Relaxed structures: I4/mcm Ta2B(001) on Fm-3m TbAs(100)

1 cell of Ta2B(001) on 2 of TbAs(100), with [100] along [001]; the film is strained by +1.0% and +1.0% in the plane and −0.7% along its normal. The learned potential PET-MAD placed the film on the substrate, for up to three pairs of terminations. DFT then relaxed up to 6 Å on each side of the interface, with the rest of the substrate held and the rest of the film rigid, and the same atoms of each slab alone.

The interface (8 As, 10 B, 20 Ta and 8 Tb atoms), relaxed in r2SCAN+rVV10:
46
Lattice="4.1182 4.1182 0 -4.1182 4.1182 0 0 0 34.56" pbc="T T F"
As -0.001 0.005 6.527
As -0.001 4.123 6.527
Tb -2.062 2.065 6.667
Tb 2.056 2.065 6.667
Tb 0 0.003 9.46
As -2.062 2.062 9.489
As 2.056 2.062 9.489
Tb 0 4.122 9.46
As 0.002 0.004 12.347
Tb -2.057 2.064 12.346
Tb 2.062 2.064 12.346
As 0.002 4.123 12.347
Tb -4.108 4.124 15.138
Tb 0.009 4.123 15.138
As -2.049 2.065 15.834
As -2.049 6.183 15.835
Ta 0.012 2.624 17.778
Ta -2.607 4.124 17.777
Ta 2.629 4.124 17.777
Ta 0.011 5.624 17.777
B -2.048 2.065 19.054
B -2.048 6.183 19.055
Ta 0.011 1.381 20.165
Ta -1.363 4.124 20.165
Ta 1.386 4.124 20.165
Ta 0.012 6.867 20.165
B -2.048 2.065 21.311
B -2.047 6.183 21.31
Ta 0.011 2.766 22.57
Ta -2.748 4.124 22.57
Ta 2.771 4.124 22.57
Ta 0.011 5.483 22.57
B -2.048 2.065 23.734
B -2.047 6.183 23.732
Ta 0.013 1.388 24.971
Ta -1.369 4.125 24.972
Ta 1.391 4.124 24.971
Ta 0.011 6.863 24.971
B -2.046 2.066 26.197
B -2.047 6.182 26.2
Ta 0.011 2.724 27.396
Ta -2.705 4.125 27.397
Ta 2.732 4.124 27.393
Ta 0.011 5.525 27.395
B -2.048 2.063 28.017
B -2.046 6.184 28.021

The strained slab of I4/mcm Ta2B(001) alone (10 B and 20 Ta atoms), relaxed in r2SCAN+rVV10:
30
Lattice="4.1182 4.1182 0 -4.1182 4.1182 0 0 0 24" pbc="T T F"
Ta 0.013 2.771 6.871
Ta -2.752 4.122 6.871
Ta 2.78 4.123 6.871
Ta 0.015 5.474 6.871
B -2.045 2.063 7.994
B -2.045 6.182 7.99
Ta 0.015 1.392 9.251
Ta -1.373 4.123 9.251
Ta 1.401 4.122 9.251
Ta 0.014 6.853 9.251
B -2.045 2.063 10.433
B -2.045 6.181 10.437
Ta 0.014 2.765 11.662
Ta -2.747 4.122 11.662
Ta 2.775 4.123 11.662
Ta 0.015 5.48 11.662
B -2.045 2.063 12.834
B -2.045 6.181 12.832
Ta 0.015 1.386 14.071
Ta -1.367 4.123 14.072
Ta 1.394 4.122 14.071
Ta 0.014 6.861 14.071
B -2.044 2.064 15.297
B -2.044 6.181 15.3
Ta 0.014 2.722 16.496
Ta -2.702 4.123 16.497
Ta 2.735 4.122 16.493
Ta 0.014 5.523 16.494
B -2.045 2.061 17.117
B -2.043 6.182 17.121

The interface (8 As, 10 B, 20 Ta and 8 Tb atoms), relaxed in r2SCAN+rVV10:
46
Lattice="4.1182 4.1182 0 -4.1182 4.1182 0 0 0 35.84" pbc="T T F"
As -0.001 0.005 7.087
As -0.001 4.123 7.087
Tb -2.062 2.065 7.227
Tb 2.056 2.065 7.227
Tb 0 0.003 10.02
As -2.062 2.062 10.049
As 2.056 2.062 10.049
Tb 0 4.122 10.02
Tb -2.031 2.059 12.929
As -4.09 4.121 12.875
As 0.025 4.121 12.91
Tb -2.032 6.182 12.93
Tb -4.051 4.109 15.669
Tb 0.044 4.13 15.678
As -1.994 2.045 16.079
As -2.022 6.19 16.088
B -4.009 4.118 18.031
Ta -0.565 2.066 18.49
Ta 2.17 3.441 18.5
Ta -1.946 4.806 18.506
Ta 0.8 6.18 18.51
B -4.005 4.12 19.763
B 0.114 4.124 19.769
Ta 0.811 2.058 20.946
Ta -1.948 3.425 20.948
Ta 2.18 4.816 20.948
Ta -0.58 6.185 20.951
B 0.117 4.122 22.075
B -4.001 4.122 22.192
Ta -0.569 2.063 23.349
Ta 2.176 3.436 23.349
Ta -1.943 4.807 23.349
Ta 0.803 6.181 23.349
B -4.001 4.121 24.492
B 0.117 4.121 24.595
Ta 0.784 2.054 25.773
Ta -1.949 3.453 25.772
Ta 2.184 4.79 25.772
Ta -0.552 6.189 25.773
B 0.118 4.121 26.937
B -4 4.121 27.016
Ta -0.553 2.067 28.17
Ta 2.173 3.448 28.166
Ta -1.94 4.79 28.17
Ta 0.79 6.18 28.17
B -4.005 4.122 28.8

The strained slab of I4/mcm Ta2B(001) alone (10 B and 20 Ta atoms), relaxed in r2SCAN+rVV10:
30
Lattice="4.1182 4.1182 0 -4.1182 4.1182 0 0 0 24" pbc="T T F"
B -3.94 4.118 6.527
Ta -0.495 2.071 7.192
Ta 2.225 3.445 7.192
Ta -1.869 4.791 7.192
Ta 0.851 6.166 7.192
B -3.94 4.118 8.318
B 0.178 4.118 8.499
Ta 0.864 2.025 9.598
Ta -1.915 3.432 9.598
Ta 2.271 4.804 9.598
Ta -0.508 6.212 9.598
B 0.178 4.118 10.657
B -3.94 4.118 10.888
Ta -0.508 2.06 12.004
Ta 2.237 3.433 12.004
Ta -1.882 4.804 12.004
Ta 0.864 6.177 12.004
B -3.941 4.117 13.147
B 0.178 4.117 13.25
Ta 0.845 2.051 14.428
Ta -1.888 3.45 14.427
Ta 2.245 4.786 14.427
Ta -0.491 6.186 14.428
B 0.179 4.117 15.591
B -3.939 4.118 15.671
Ta -0.492 2.063 16.825
Ta 2.234 3.445 16.821
Ta -1.879 4.787 16.825
Ta 0.851 6.177 16.825
B -3.944 4.118 17.455

The interface (8 As, 10 B, 20 Ta and 8 Tb atoms), relaxed in r2SCAN+rVV10:
46
Lattice="4.1182 4.1182 0 -4.1182 4.1182 0 0 0 34.56" pbc="T T F"
As -0.001 0.005 6.731
As -0.001 4.123 6.731
Tb -2.062 2.065 6.871
Tb 2.056 2.065 6.871
Tb 0 0.003 9.664
As -2.062 2.062 9.694
As 2.056 2.062 9.694
Tb 0 4.122 9.664
As 0 0.005 12.536
As 0 4.123 12.536
Tb -2.059 2.064 12.587
Tb 2.059 2.064 12.587
Tb 0.002 0.007 15.353
Tb 0.002 4.125 15.353
As -2.057 2.065 15.726
As 2.061 2.066 15.725
B 0.004 0.007 17.723
B 0.003 4.125 17.723
Ta -0.69 2.066 18.176
Ta 2.063 3.432 18.176
Ta -2.055 4.819 18.177
Ta 0.697 6.184 18.177
B 0.004 0.007 19.477
B 0.004 4.125 19.476
Ta 0.695 2.067 20.655
Ta -2.055 3.434 20.655
Ta 2.062 4.817 20.655
Ta -0.688 6.184 20.655
B 0.004 0.007 21.879
B 0.004 4.125 21.883
Ta -0.682 2.067 23.055
Ta 2.063 3.44 23.055
Ta -2.056 4.811 23.055
Ta 0.69 6.184 23.055
B 0.003 4.124 24.25
B 0.004 0.006 24.253
Ta 0.662 2.067 25.478
Ta -2.053 3.468 25.478
Ta 2.062 4.783 25.477
Ta -0.656 6.185 25.477
B -4.112 4.123 26.701
B 0.004 4.124 26.709
Ta -0.689 2.063 27.831
Ta 2.068 3.435 27.83
Ta -2.058 4.814 27.835
Ta 0.693 6.186 27.833

The strained slab of I4/mcm Ta2B(001) alone (10 B and 20 Ta atoms), relaxed in r2SCAN+rVV10:
30
Lattice="4.1182 4.1182 0 -4.1182 4.1182 0 0 0 24" pbc="T T F"
B 0.004 0.009 6.888
B 0.004 4.127 6.888
Ta -0.675 2.068 7.529
Ta 2.063 3.448 7.529
Ta -2.055 4.806 7.529
Ta 0.683 6.186 7.53
B 0.004 0.009 8.735
B 0.004 4.127 8.733
Ta 0.696 2.069 9.941
Ta -2.054 3.435 9.941
Ta 2.062 4.819 9.941
Ta -0.688 6.186 9.941
B 0.004 0.009 11.153
B 0.004 4.127 11.157
Ta -0.682 2.069 12.345
Ta 2.064 3.441 12.345
Ta -2.055 4.813 12.345
Ta 0.69 6.186 12.345
B 0.004 0.008 13.543
B 0.004 4.126 13.54
Ta 0.662 2.068 14.768
Ta -2.053 3.469 14.768
Ta 2.062 4.785 14.766
Ta -0.656 6.186 14.767
B 0.006 0.007 15.99
B 0.004 4.126 15.999
Ta -0.689 2.065 17.121
Ta 2.068 3.437 17.12
Ta -2.058 4.815 17.125
Ta 0.693 6.188 17.123
